Relaxed point defects in Cu2ZnSiTe2S2 (C2)

Each is one defect in a periodic cell, named by the atoms that it adds and removes. Nearby atoms may have rearranged, and its site needn't be the most stable one. Unless it was free, the lattice is the bulk crystal's, which may come from another functional.

Sb in place of one Te atom (Cu12S12SbSi6Te11Zn6, charge +1), loosely relaxed in r2SCAN:
48
Lattice="-3.7994 8.4027 -5.0499 3.7994 8.4027 5.0499 4.8058 0 -10.0608" pbc="T T T"
S 1.535 9.85 -13.174
Cu 2.456 5.579 -11.621
Cu 2.506 11.161 -11.59
Te 0.587 7.114 -10.732
Te 2.856 4.306 -9.422
Te 2.846 9.902 -9.388
Cu 0.946 8.392 -8.51
S 5.381 6.976 -8.153
S -0.842 9.773 -8.17
S 5.38 12.577 -8.156
Si 3.621 11.454 -7.551
Si 3.591 0.25 -7.525
Si 3.648 5.792 -7.523
S 1.852 6.941 -6.975
S 1.847 12.567 -6.942
Cu 6.251 8.377 -6.576
Cu 0.045 11.172 -6.592
Cu 0.038 5.599 -6.543
Te -1.828 7.141 -5.665
Te 4.374 9.912 -5.701
Sb 4.483 4.317 -5.587
Zn 2.496 2.739 -5.052
Zn 2.384 8.275 -5.094
Zn 2.442 13.863 -5.02
Te 0.436 4.295 -4.375
Te 6.653 7.119 -4.37
Te 0.448 9.917 -4.386
Cu -1.486 8.485 -3.47
Cu 4.801 11.181 -3.493
Cu 4.787 5.668 -3.389
S 2.949 6.963 -3.16
S 3.016 12.578 -3.095
Si 1.214 0.23 -2.526
Si 1.179 5.826 -2.527
Si 1.261 11.426 -2.532
S -0.571 6.991 -1.951
S 5.618 9.776 -1.895
S -0.512 12.552 -1.928
Cu 3.869 8.312 -1.565
Te 1.972 4.315 -0.669
Te 1.988 9.863 -0.667
Zn -0.009 2.688 -0.059
Zn 0.016 8.237 -0.014
Zn 0.016 13.863 -0.011
Te 4.257 7.076 0.682
Cu 2.355 11.182 1.53
Cu 2.344 5.575 1.564
S 3.243 9.757 3.105

Sb in place of one Te atom (Cu24S24SbSi12Te23Zn12, charge -1), relaxed in r2SCAN:
96
Lattice="-1.3964 8.4027 -10.0804 12.4045 -5.6018 0.0391 -7.5987 -5.6018 -10.0999" pbc="T T T"
Cu -0.412 0 -18.617
Cu -6.631 2.782 -18.631
S 3.97 -1.455 -18.229
S -2.226 1.363 -18.231
Si 2.198 -2.57 -17.635
Si -3.986 0.221 -17.646
S 0.43 -1.453 -17.053
S -5.756 1.358 -17.06
Cu -1.358 -2.826 -16.653
Cu -7.567 -0.01 -16.675
Te 2.964 -4.097 -15.762
Te -3.231 -1.305 -15.774
Zn 1.105 -0.079 -15.16
Zn -5.197 2.665 -15.131
Te -0.956 -4.114 -14.458
Te -7.155 -1.306 -14.487
Te 5.253 -1.3 -14.464
Te -0.963 1.49 -14.463
Cu 3.366 -2.792 -13.575
Cu -2.832 -0.011 -13.581
Cu 3.339 2.764 -13.573
Cu -2.842 5.59 -13.591
S 1.589 -7.015 -13.185
S -4.639 -4.241 -13.202
S 1.554 -1.436 -13.187
S -4.635 1.357 -13.202
S 7.764 1.37 -13.174
S 1.558 4.174 -13.171
Si 6.007 -5.382 -12.571
Si -0.183 -2.579 -12.594
Si 6.002 0.222 -12.582
Si -0.204 3.029 -12.61
S 4.244 -4.231 -12.009
S -1.962 -1.448 -12.013
S 4.25 1.367 -11.978
S -1.974 4.165 -12.013
Cu 2.458 -5.615 -11.595
Cu -3.766 -2.823 -11.621
Cu 2.439 -0.01 -11.622
Cu -3.772 2.783 -11.623
Te 0.576 -4.109 -10.722
Te -5.634 -1.308 -10.741
Te 6.766 -1.303 -10.71
Te 0.564 1.503 -10.736
Zn -1.395 -5.75 -10.084
Zn 4.805 -2.96 -10.066
Zn -1.399 -0.144 -10.096
Zn 4.826 2.646 -10.066
Zn -1.4 5.457 -10.096
Zn 4.778 -8.536 -10.047
Te 2.848 -6.888 -9.409
Te -3.361 -4.107 -9.429
Te 2.844 -1.296 -9.426
Te -3.363 1.493 -9.432
Te 9.036 1.49 -9.398
Te 2.843 4.291 -9.408
Cu 7.15 -5.611 -8.512
Cu 0.972 -2.803 -8.545
Cu 7.165 -0.019 -8.513
Cu 0.959 2.785 -8.539
S 5.36 -4.222 -8.157
S -0.818 -1.427 -8.167
S -0.836 4.168 -8.156
S 5.367 1.356 -8.123
Si -2.583 -2.564 -7.57
Si 3.632 -5.411 -7.471
Si 9.808 -2.583 -7.527
Si 3.605 0.209 -7.542
S 8.046 -7.053 -6.96
S 1.831 -4.226 -6.982
S 1.837 1.358 -6.964
S 8.038 -1.449 -6.942
Cu 6.218 -8.389 -6.595
Cu 0.057 -5.619 -6.574
Cu 6.24 -2.838 -6.556
Cu 0.032 -0.015 -6.574
Te -1.825 -4.1 -5.705
Te 4.368 -1.314 -5.671
Te -1.847 1.492 -5.693
Sb 4.455 -6.913 -5.63
Zn 2.397 -2.985 -5.054
Zn 8.566 -5.753 -5.033
Zn 8.607 -0.149 -5.022
Zn 2.403 2.65 -5.039
Te 6.61 -4.115 -4.351
Te 0.439 -1.309 -4.386
Cu 10.967 -2.814 -3.466
Cu 4.762 -0.017 -3.483
Si 7.421 -2.569 -2.518
Si 1.195 0.217 -2.516
S 11.839 -4.239 -1.891
S 5.644 -1.438 -1.909
Cu 10.033 -5.617 -1.507
Cu 3.845 -2.819 -1.517
Te 8.172 -4.093 -0.631
Te 1.97 -1.303 -0.647

Sb in place of one Te atom (Cu24S24SbSi12Te23Zn12, atomic moments summing to 0.7 μB), relaxed in r2SCAN:
96
Lattice="-1.3964 8.4027 -10.0804 12.4045 -5.6018 0.0391 -7.5987 -5.6018 -10.0999" pbc="T T T"
Cu -0.428 -0.002 -18.611
Cu -6.654 2.82 -18.625
S 3.94 -1.408 -18.201
S -2.236 1.366 -18.232
Si 2.175 -2.564 -17.611
Si -4.001 0.228 -17.65
S -5.772 1.367 -17.066
S 0.414 -1.436 -17.034
Cu -7.574 -0.009 -16.674
Cu -1.374 -2.819 -16.649
Te 2.96 -4.096 -15.754
Te -3.245 -1.299 -15.778
Zn 1.083 -0.098 -15.132
Zn -5.198 2.654 -15.142
Te -0.965 -4.11 -14.46
Te -7.169 -1.3 -14.486
Te -0.97 1.484 -14.466
Te 5.234 -1.305 -14.422
Cu 3.348 -2.809 -13.562
Cu -2.846 -0.009 -13.584
Cu -2.841 5.59 -13.585
Cu 3.382 2.814 -13.512
S 1.567 -7.03 -13.183
S -4.641 -4.236 -13.207
S 1.547 -1.442 -13.178
S -4.644 1.37 -13.202
S 7.772 1.373 -13.161
S 1.551 4.155 -13.208
Si 6 -5.379 -12.574
Si -0.2 -2.582 -12.59
Si 6.016 0.23 -12.567
Si -0.217 3.009 -12.605
S 4.233 -4.238 -12.001
S -1.973 -1.443 -12.015
S 4.244 1.353 -11.963
S -1.97 4.165 -12.01
Cu 2.44 -5.62 -11.598
Cu -3.774 -2.819 -11.625
Cu 2.429 -0.023 -11.605
Cu -3.771 2.784 -11.619
Te 0.564 -4.114 -10.72
Te -5.635 -1.3 -10.741
Te 6.772 -1.297 -10.704
Te 0.563 1.497 -10.731
Zn 4.786 -8.529 -10.073
Zn -1.4 -5.757 -10.087
Zn 4.798 -2.951 -10.075
Zn -1.403 -0.151 -10.096
Zn 4.808 2.666 -10.05
Zn -1.401 5.458 -10.089
Te 2.84 -6.897 -9.41
Te -3.365 -4.104 -9.434
Te 2.836 -1.308 -9.413
Te -3.363 1.493 -9.431
Te 9.039 1.501 -9.39
Te 2.83 4.298 -9.414
Cu 7.151 -5.605 -8.51
Cu 0.96 -2.821 -8.535
Cu 7.163 -0.011 -8.513
Cu 0.955 2.789 -8.538
S 5.36 -4.221 -8.16
S -0.823 -1.43 -8.158
S -0.842 4.169 -8.153
S 5.361 1.362 -8.129
Si -2.579 -2.576 -7.575
Si 3.635 -5.411 -7.499
Si 9.803 -2.579 -7.525
Si 3.599 0.216 -7.543
S 8.064 -7.033 -6.953
S 1.842 -4.248 -6.981
S 1.831 1.36 -6.968
S 8.035 -1.442 -6.943
Cu 0.047 -5.621 -6.574
Cu 6.23 -2.818 -6.572
Cu 0.032 -0.014 -6.572
Cu 6.28 -8.426 -6.547
Te -1.832 -4.105 -5.696
Te 4.362 -1.308 -5.673
Te -1.837 1.501 -5.689
Sb 4.447 -6.915 -5.605
Zn 2.382 -2.958 -5.074
Zn 8.605 -5.749 -5.016
Zn 8.596 -0.144 -5.019
Zn 2.391 2.655 -5.044
Te 6.636 -4.109 -4.38
Te 0.431 -1.305 -4.38
Cu 10.961 -2.809 -3.462
Cu 4.757 -0.014 -3.485
Si 7.401 -2.573 -2.505
Si 1.197 0.227 -2.516
S 11.836 -4.238 -1.892
S 5.627 -1.444 -1.914
Cu 10.033 -5.611 -1.497
Cu 3.82 -2.827 -1.54
Te 8.164 -4.093 -0.625
Te 1.964 -1.292 -0.641

Li in place of one Zn atom (Cu24LiS24Si12Te24Zn11, charge -1), relaxed in r2SCAN:
96
Lattice="-1.3964 8.4027 -10.0804 12.4045 -5.6018 0.0391 -7.5987 -5.6018 -10.0999" pbc="T T T"
Cu -0.39 0.017 -18.604
Cu -6.651 2.777 -18.635
S -2.229 1.36 -18.233
S 3.982 -1.477 -18.121
Si 2.243 -2.585 -17.58
Si -3.99 0.222 -17.642
S -5.758 1.359 -17.074
S 0.455 -1.443 -17.031
Cu -7.555 -0.015 -16.673
Cu -1.344 -2.817 -16.65
Te -3.226 -1.309 -15.777
Te 2.963 -4.139 -15.717
Zn -5.211 2.663 -15.153
Zn 1.017 -0.144 -15.118
Te -0.963 -4.108 -14.453
Te -7.139 -1.295 -14.482
Te -0.952 1.505 -14.469
Te 5.235 -1.294 -14.434
Cu 3.367 -2.809 -13.558
Cu -2.836 0 -13.595
Cu 3.373 2.795 -13.56
Cu -2.837 5.59 -13.598
S 1.577 -7.043 -13.164
S -4.648 -4.245 -13.209
S 1.569 -1.429 -13.179
S -4.624 1.397 -13.236
S 7.764 1.357 -13.163
S 1.572 4.168 -13.173
Si 6.045 -5.371 -12.562
Si -0.196 -2.572 -12.587
Si 6.009 0.214 -12.566
Si -0.196 3.029 -12.596
S 4.259 -4.234 -11.997
S -1.971 -1.436 -12.025
S 4.249 1.369 -11.985
S -1.961 4.171 -12.016
Cu 2.467 -5.624 -11.589
Cu -3.796 -2.79 -11.637
Cu 2.445 -0.007 -11.603
Cu -3.761 2.791 -11.635
Te -5.662 -1.286 -10.76
Te 0.584 -4.105 -10.727
Te 6.779 -1.298 -10.688
Te 0.558 1.495 -10.725
Li 4.816 -8.707 -10.06
Zn -1.396 -5.738 -10.078
Zn 4.81 -2.965 -10.061
Zn -1.426 -0.147 -10.1
Zn 4.819 2.661 -10.059
Zn -1.398 5.47 -10.086
Te 2.882 -6.895 -9.402
Te -3.378 -4.107 -9.449
Te 2.843 -1.302 -9.414
Te -3.384 1.498 -9.444
Te 9.054 1.512 -9.375
Te 2.846 4.301 -9.417
Cu 7.143 -5.623 -8.532
Cu 0.96 -2.808 -8.538
Cu 7.182 0.001 -8.505
Cu 0.967 2.797 -8.543
S -0.848 -1.433 -8.172
S -0.831 4.177 -8.158
S 5.356 -4.233 -8.118
S 5.371 1.367 -8.126
Si 3.57 -5.375 -7.56
Si -2.611 -2.578 -7.583
Si 9.812 -2.58 -7.545
Si 3.607 0.223 -7.543
S 8.035 -7.035 -6.95
S 1.84 1.368 -6.97
S 1.83 -4.212 -6.944
S 8.047 -1.443 -6.941
Cu 0.039 -5.609 -6.582
Cu 6.247 -2.817 -6.551
Cu 0.037 -0.014 -6.594
Cu 6.234 -8.398 -6.532
Te 4.357 -6.888 -5.668
Te -1.849 -4.102 -5.711
Te 4.383 -1.297 -5.672
Te -1.83 1.505 -5.71
Zn 8.608 -5.752 -5.021
Zn 2.411 -2.953 -5.033
Zn 8.599 -0.17 -4.993
Zn 2.396 2.651 -5.029
Te 0.447 -1.33 -4.422
Te 6.649 -4.099 -4.35
Cu 10.977 -2.798 -3.492
Cu 4.759 -0.009 -3.477
Si 1.164 0.218 -2.553
Si 7.418 -2.582 -2.474
S 11.829 -4.276 -1.976
S 5.647 -1.436 -1.907
Cu 10.057 -5.635 -1.515
Cu 3.836 -2.801 -1.522
Te 1.956 -1.291 -0.663
Te 8.192 -4.109 -0.607

In in place of one Si atom (Cu12InS12Si5Te12Zn6, charge +1), loosely relaxed in r2SCAN:
48
Lattice="-3.7994 8.4027 -5.0499 3.7994 8.4027 5.0499 4.8058 0 -10.0608" pbc="T T T"
S 1.809 9.857 -13.234
Cu 2.478 5.525 -11.562
Cu 2.48 11.232 -11.596
Te 0.615 6.952 -10.526
Zn 4.726 8.242 -10.064
Te 2.893 4.214 -9.389
Te 2.796 9.914 -9.394
Cu 0.955 8.394 -8.435
S 5.338 6.937 -8.175
S -0.851 9.768 -8.163
S 5.366 12.588 -8.134
In 3.598 0.158 -7.544
Si 3.603 5.791 -7.545
Si 3.603 11.437 -7.545
S 1.837 12.585 -6.959
S 1.869 6.937 -6.911
Cu 6.251 8.397 -6.651
Cu 0.048 5.59 -6.564
Cu 0.069 11.171 -6.608
Te 4.316 4.221 -5.7
Te -1.835 7.093 -5.697
Te 4.408 9.914 -5.695
Zn 2.286 2.629 -5.038
Zn 2.478 8.243 -5.022
Zn 2.397 13.815 -4.995
Te 6.589 6.954 -4.561
Te 0.394 4.305 -4.358
Te 0.516 9.882 -4.413
Cu 4.725 5.53 -3.525
Cu -1.346 8.368 -3.522
Cu 4.725 11.232 -3.494
S 2.967 6.94 -3.096
S 2.933 12.565 -3.072
Si 1.199 0.207 -2.515
Si 1.198 5.81 -2.515
Si 1.2 11.396 -2.514
S -0.534 12.565 -1.959
S -0.57 6.94 -1.929
S 5.396 9.861 -1.853
Cu 3.749 8.371 -1.506
Te 2.009 4.308 -0.669
Te 1.883 9.88 -0.614
Zn 0.121 2.626 0.014
Zn 0.004 13.821 -0.04
Te 4.238 7.092 0.665
Cu 2.354 5.591 1.535
Cu 2.328 11.173 1.581
S 3.251 9.77 3.135

In in place of one Si atom (Cu24InS24Si11Te24Zn12, charge -1), loosely relaxed in r2SCAN:
96
Lattice="-1.3964 8.4027 -10.0804 12.4045 -5.6018 0.0391 -7.5987 -5.6018 -10.0999" pbc="T T T"
Cu -6.529 2.789 -18.675
Cu -0.484 0.063 -18.624
S -2.279 1.395 -18.237
In 2.216 -2.569 -17.62
Si -4.014 0.219 -17.639
S -5.782 1.359 -17.076
S 0.189 -1.314 -16.975
Cu -1.453 -2.841 -16.626
Cu -7.534 -0.051 -16.645
Te -3.289 -1.3 -15.75
Te 3.003 -4.242 -15.594
Zn -5.217 2.658 -15.16
Zn 0.923 -0.167 -15.123
Te -0.967 -4.127 -14.461
Te -7.141 -1.346 -14.454
Te 5.218 -1.3 -14.475
Te -0.982 1.515 -14.458
Cu -2.843 -0.003 -13.583
Cu 3.356 2.765 -13.571
Cu -2.846 5.584 -13.587
Cu 3.382 -2.81 -13.525
S 1.549 -7.08 -13.16
S -4.623 -4.27 -13.19
S 1.566 -1.436 -13.188
S 7.745 1.346 -13.195
S -4.638 1.387 -13.224
S 1.564 4.151 -13.188
Si 6.028 -5.377 -12.583
Si -0.18 -2.593 -12.603
Si 5.992 0.196 -12.592
Si -0.204 3.016 -12.599
S 4.255 -4.265 -11.977
S -1.938 -1.434 -12.026
S 4.242 1.352 -11.989
S -1.955 4.157 -12.024
Cu -3.745 -2.805 -11.662
Cu 2.468 -5.66 -11.609
Cu 2.443 -0.024 -11.608
Cu -3.763 2.797 -11.637
Te -5.592 -1.277 -10.765
Te 0.61 -4.125 -10.739
Te 6.727 -1.353 -10.727
Te 0.58 1.497 -10.725
Zn 4.883 -8.551 -10.063
Zn -1.375 -5.759 -10.111
Zn 4.789 -2.997 -10.057
Zn -1.389 -0.151 -10.09
Zn 4.818 2.636 -10.051
Zn -1.414 5.434 -10.094
Te 8.995 1.369 -9.553
Te -3.296 -4.077 -9.474
Te 2.861 -6.93 -9.419
Te 2.843 -1.319 -9.416
Te -3.348 1.511 -9.442
Te 2.847 4.282 -9.41
Cu 7.175 -5.59 -8.528
Cu 0.966 -2.829 -8.544
Cu 7.14 -0.051 -8.543
Cu 0.967 2.781 -8.521
S 5.623 -9.701 -8.209
S -0.808 -1.43 -8.156
S 5.36 -4.255 -8.118
S 5.366 1.338 -8.123
S -0.823 4.164 -8.146
Si -2.575 -2.568 -7.58
Si 3.603 -5.412 -7.537
Si 9.816 -2.569 -7.525
Si 3.603 0.203 -7.543
S 8.097 -6.989 -6.961
S 1.84 -4.254 -6.971
S 1.841 1.345 -6.952
S 8.034 -1.452 -6.948
Cu 6.307 -8.328 -6.566
Cu 0.028 -5.612 -6.578
Cu 6.245 -2.833 -6.552
Cu 0.035 -0.021 -6.563
Te 4.351 -6.938 -5.666
Te -1.842 -4.099 -5.702
Te 4.375 -1.319 -5.668
Te -1.822 1.51 -5.688
Zn 8.616 -5.741 -5.017
Zn 2.4 -2.967 -5.042
Zn 8.601 -0.188 -4.992
Zn 2.395 2.616 -5.007
Te 6.632 -4.13 -4.36
Te 0.438 -1.316 -4.376
Cu 4.773 -0.033 -3.473
Cu 10.963 -2.818 -3.445
Si 7.404 -2.626 -2.472
Si 1.207 0.2 -2.494
S 11.857 -4.247 -1.885
S 5.642 -1.472 -1.908
Cu 10.041 -5.624 -1.564
Cu 3.838 -2.843 -1.527
Te 8.18 -4.131 -0.599
Te 1.978 -1.335 -0.637

In in place of one Si atom (Cu24InS24Si11Te24Zn12, atomic moments summing to 0.8 μB), relaxed in r2SCAN:
96
Lattice="-1.3964 8.4027 -10.0804 12.4045 -5.6018 0.0391 -7.5987 -5.6018 -10.0999" pbc="T T T"
Cu -6.526 2.798 -18.673
Cu -0.48 0.067 -18.618
S -2.273 1.408 -18.234
In 2.217 -2.568 -17.625
Si -4.003 0.226 -17.642
S -5.772 1.366 -17.072
S 0.2 -1.304 -16.969
Cu -1.449 -2.819 -16.631
Cu -7.53 -0.045 -16.642
Te -3.295 -1.298 -15.745
Te 3.004 -4.237 -15.591
Zn -5.211 2.67 -15.155
Zn 0.93 -0.143 -15.119
Te -0.964 -4.111 -14.462
Te 5.22 -1.288 -14.469
Te -0.98 1.532 -14.461
Te -7.143 -1.337 -14.449
Cu -2.837 0.006 -13.582
Cu 3.356 2.777 -13.574
Cu -2.843 5.604 -13.591
Cu 3.382 -2.802 -13.524
S 1.553 -7.069 -13.152
S -4.623 -4.25 -13.187
S 1.567 -1.422 -13.191
S -4.634 1.396 -13.223
S 7.746 1.366 -13.198
S 1.565 4.165 -13.19
Si 6.029 -5.358 -12.577
Si -0.177 -2.578 -12.602
Si 5.993 0.218 -12.592
Si -0.202 3.031 -12.602
S 4.256 -4.248 -11.968
S -1.935 -1.422 -12.022
S 4.237 1.365 -11.995
S -1.956 4.171 -12.031
Cu -3.745 -2.79 -11.652
Cu 2.47 -5.647 -11.598
Cu 2.44 -0.014 -11.606
Cu -3.76 2.81 -11.639
Te -5.594 -1.264 -10.761
Te 0.605 -4.113 -10.736
Te 6.733 -1.334 -10.732
Te 0.579 1.51 -10.728
Zn 4.888 -8.537 -10.053
Zn -1.375 -5.742 -10.103
Zn -1.387 -0.137 -10.086
Zn 4.808 2.642 -10.063
Zn -1.406 5.439 -10.109
Zn 4.795 -2.977 -10.048
Te 8.997 1.38 -9.555
Te -3.29 -4.067 -9.469
Te 2.865 -6.923 -9.41
Te 2.839 -1.308 -9.416
Te -3.348 1.525 -9.441
Te 2.84 4.295 -9.412
Cu 7.179 -5.574 -8.525
Cu 0.964 -2.82 -8.541
Cu 7.136 -0.037 -8.542
Cu 0.962 2.797 -8.527
S 5.622 -9.699 -8.202
S -0.809 -1.417 -8.155
S -0.827 4.184 -8.15
S 5.366 -4.237 -8.116
S 5.358 1.356 -8.126
Si -2.576 -2.55 -7.576
Si 3.608 -5.392 -7.535
Si 9.814 -2.554 -7.526
Si 3.598 0.215 -7.546
S 8.092 -6.977 -6.957
S 1.844 -4.237 -6.967
S 1.836 1.36 -6.961
S 8.037 -1.429 -6.946
Cu 6.305 -8.325 -6.561
Cu 0.031 -5.589 -6.583
Cu 6.243 -2.804 -6.552
Cu 0.035 -0.005 -6.564
Te 4.352 -6.928 -5.67
Te -1.839 -4.086 -5.703
Te 4.369 -1.301 -5.667
Te -1.823 1.523 -5.691
Zn 8.611 -5.723 -5.017
Zn 2.401 -2.95 -5.038
Zn 8.602 -0.183 -4.983
Zn 2.391 2.611 -5.015
Te 6.629 -4.108 -4.363
Te 0.436 -1.298 -4.378
Cu 4.775 -0.019 -3.47
Cu 10.968 -2.814 -3.44
Si 7.4 -2.61 -2.474
Si 1.211 0.213 -2.498
S 11.861 -4.234 -1.873
S 5.643 -1.455 -1.902
Cu 10.038 -5.601 -1.56
Cu 3.839 -2.827 -1.53
Te 8.177 -4.115 -0.596
Te 1.979 -1.321 -0.636

Rh in place of one Si atom (Cu12RhS12Si5Te12Zn6, charge -1, atomic moments summing to 1.6 μB), relaxed in r2SCAN:
48
Lattice="-3.7994 8.4027 -5.0499 3.7994 8.4027 5.0499 4.8058 0 -10.0608" pbc="T T T"
S 1.814 9.739 -13.255
Cu 2.48 11.158 -11.667
Cu 2.411 5.573 -11.52
Te 0.575 7.162 -10.748
Zn 4.705 8.237 -10.054
Zn 4.731 13.922 -10.039
Te 2.864 4.225 -9.392
Te 2.78 9.921 -9.397
Cu 0.941 8.319 -8.526
S 5.345 6.95 -8.157
S -0.834 9.766 -8.149
S 5.354 12.603 -8.124
Rh 3.606 0.44 -7.546
Si 3.607 5.791 -7.546
Si 3.606 11.441 -7.545
S 1.859 12.604 -6.966
S 1.869 6.949 -6.934
Cu 0.05 5.578 -6.584
Cu 6.272 8.319 -6.563
Cu 0.068 11.217 -6.594
Te 4.349 4.225 -5.699
Te -1.831 7.086 -5.713
Te 4.433 9.921 -5.694
Zn 2.327 2.566 -5.084
Zn 2.487 13.925 -5.053
Zn 2.507 8.237 -5.037
Te 0.438 4.298 -4.381
Te 0.553 9.911 -4.428
Te 6.642 7.159 -4.343
Cu 4.804 5.573 -3.571
Cu -1.26 8.364 -3.563
Cu 4.733 11.158 -3.424
S 2.983 6.932 -3.095
S 2.959 12.58 -3.116
Si 1.203 0.232 -2.515
Si 1.204 5.809 -2.516
Si 1.204 11.44 -2.515
S -0.574 6.932 -1.935
S -0.551 12.58 -1.915
S 5.4 9.74 -1.836
Cu 3.668 8.366 -1.467
Te 1.969 4.298 -0.65
Te 1.854 9.911 -0.602
Zn 0.081 2.566 0.054
Te 4.24 7.086 0.682
Cu 2.359 5.578 1.554
Cu 2.339 11.218 1.565
S 3.24 9.766 3.119

Rh in place of one Si atom (Cu12RhS12Si5Te12Zn6, charge +1), loosely relaxed in r2SCAN:
48
Lattice="-3.7994 8.4027 -5.0499 3.7994 8.4027 5.0499 4.8058 0 -10.0608" pbc="T T T"
S 1.716 9.796 -13.225
Cu 2.461 5.529 -11.558
Cu 2.476 11.182 -11.649
Te 0.587 7.067 -10.774
Zn 4.775 8.235 -10.041
Zn 4.789 13.854 -10.049
Te 2.844 4.275 -9.374
Te 2.821 9.9 -9.414
Cu 0.948 8.324 -8.59
S 5.378 6.97 -8.11
S -0.824 9.75 -8.144
S 5.363 12.561 -8.123
Rh 3.611 0.321 -7.52
Si 3.609 5.838 -7.531
Si 3.608 11.398 -7.534
S 1.844 6.976 -6.95
S 1.852 12.556 -6.946
Cu 0.035 11.214 -6.594
Cu 0.029 5.613 -6.546
Cu 6.269 8.334 -6.48
Te 4.378 4.286 -5.682
Te -1.845 7.109 -5.665
Te 4.4 9.911 -5.646
Zn 2.372 2.633 -5.012
Zn 2.456 8.243 -5.019
Zn 2.432 13.853 -5.026
Te 0.451 4.315 -4.369
Te 0.508 9.929 -4.41
Te 6.637 7.073 -4.293
Cu 4.765 5.546 -3.5
Cu -1.329 8.443 -3.514
Cu 4.734 11.184 -3.402
S 2.987 6.963 -3.072
S 2.964 12.599 -3.081
Si 1.204 0.224 -2.5
Si 1.207 5.819 -2.499
Si 1.205 11.441 -2.502
S -0.576 6.959 -1.926
S -0.557 12.593 -1.924
S 5.502 9.799 -1.829
Cu 3.74 8.448 -1.483
Te 1.971 4.317 -0.63
Te 1.904 9.933 -0.593
Zn 0.059 2.634 0.019
Te 4.262 7.111 0.661
Cu 2.393 5.615 1.546
Cu 2.376 11.222 1.59
S 3.238 9.758 3.146

Rh in place of one Si atom (Cu12RhS12Si5Te12Zn6, charge -3, atomic moments summing to 1.6 μB), relaxed in r2SCAN:
48
Lattice="-3.7994 8.4027 -5.0499 3.7994 8.4027 5.0499 4.8058 0 -10.0608" pbc="T T T"
S 1.959 9.759 -13.225
Cu 2.513 11.211 -11.637
Cu 2.374 5.6 -11.515
Te 0.525 7.198 -10.822
Zn 4.67 8.233 -10.059
Zn 4.702 13.95 -10.028
Zn 4.876 2.49 -9.901
Te 2.883 4.211 -9.406
Te 2.75 9.919 -9.391
Cu 0.921 8.267 -8.558
S 5.333 6.947 -8.154
S -0.837 9.759 -8.169
S 5.358 12.59 -8.122
Rh 3.605 0.689 -7.545
Si 3.607 5.765 -7.546
Si 3.607 11.433 -7.546
S 1.856 12.589 -6.969
S 1.882 6.948 -6.936
Cu 0.062 5.576 -6.573
Cu 0.06 11.202 -6.595
Cu 6.294 8.266 -6.531
Te 4.331 4.211 -5.685
Te -1.82 7.085 -5.722
Te 4.465 9.919 -5.701
Zn 2.34 2.487 -5.191
Zn 2.508 13.951 -5.063
Zn 2.546 8.235 -5.03
Te 0.461 4.276 -4.38
Te 0.603 9.899 -4.439
Te 6.687 7.198 -4.267
Cu 4.84 5.599 -3.576
Cu -1.197 8.313 -3.569
Cu 4.702 11.212 -3.455
S 2.977 6.912 -3.106
S 2.927 12.605 -3.113
Si 1.204 0.236 -2.515
Si 1.204 5.8 -2.516
Si 1.204 11.44 -2.515
S -0.569 6.912 -1.924
S 5.252 9.759 -1.866
S -0.519 12.605 -1.918
Cu 3.603 8.313 -1.461
Te 1.948 4.277 -0.652
Te 1.804 9.901 -0.591
Te 4.226 7.086 0.69
Cu 2.347 5.575 1.542
Cu 2.349 11.204 1.566
S 3.244 9.759 3.14

Rh in place of one Si atom (Cu12RhS12Si5Te12Zn6, charge -2, atomic moments summing to 2.4 μB), relaxed in r2SCAN:
48
Lattice="-3.7994 8.4027 -5.0499 3.7994 8.4027 5.0499 4.8058 0 -10.0608" pbc="T T T"
S 1.801 9.824 -13.214
Cu 2.502 11.231 -11.639
Cu 2.428 5.559 -11.532
Te 0.559 7.078 -10.718
Zn 4.704 8.241 -10.053
Zn 4.753 13.892 -10.053
Te 2.896 4.216 -9.404
Te 2.775 9.919 -9.409
Cu 0.937 8.31 -8.541
S 5.339 6.952 -8.156
S -0.84 9.764 -8.161
S 5.362 12.576 -8.127
Rh 3.607 0.35 -7.546
Si 3.607 5.779 -7.546
Si 3.607 11.425 -7.546
S 1.852 12.575 -6.964
S 1.875 6.952 -6.936
Cu 0.047 5.596 -6.563
Cu 6.275 8.31 -6.55
Cu 0.058 11.19 -6.595
Te 4.317 4.218 -5.687
Te -1.83 7.105 -5.701
Te 4.438 9.919 -5.683
Zn 2.309 2.569 -5.103
Zn 2.508 8.24 -5.038
Zn 2.461 13.892 -5.039
Te 0.433 4.312 -4.362
Te 6.655 7.079 -4.374
Te 0.542 9.893 -4.422
Cu 4.788 5.559 -3.559
Cu -1.324 8.389 -3.532
Cu 4.711 11.23 -3.453
S 2.987 6.948 -3.098
S 2.932 12.596 -3.093
Si 1.204 0.231 -2.515
Si 1.204 5.841 -2.515
Si 1.204 11.425 -2.515
S -0.578 6.948 -1.932
S 5.413 9.825 -1.877
S -0.524 12.595 -1.937
Cu 3.733 8.388 -1.497
Te 1.975 4.312 -0.668
Te 1.866 9.893 -0.608
Zn 0.098 2.568 0.073
Te 4.239 7.105 0.671
Cu 2.363 5.596 1.533
Cu 2.35 11.191 1.566
S 3.247 9.763 3.131
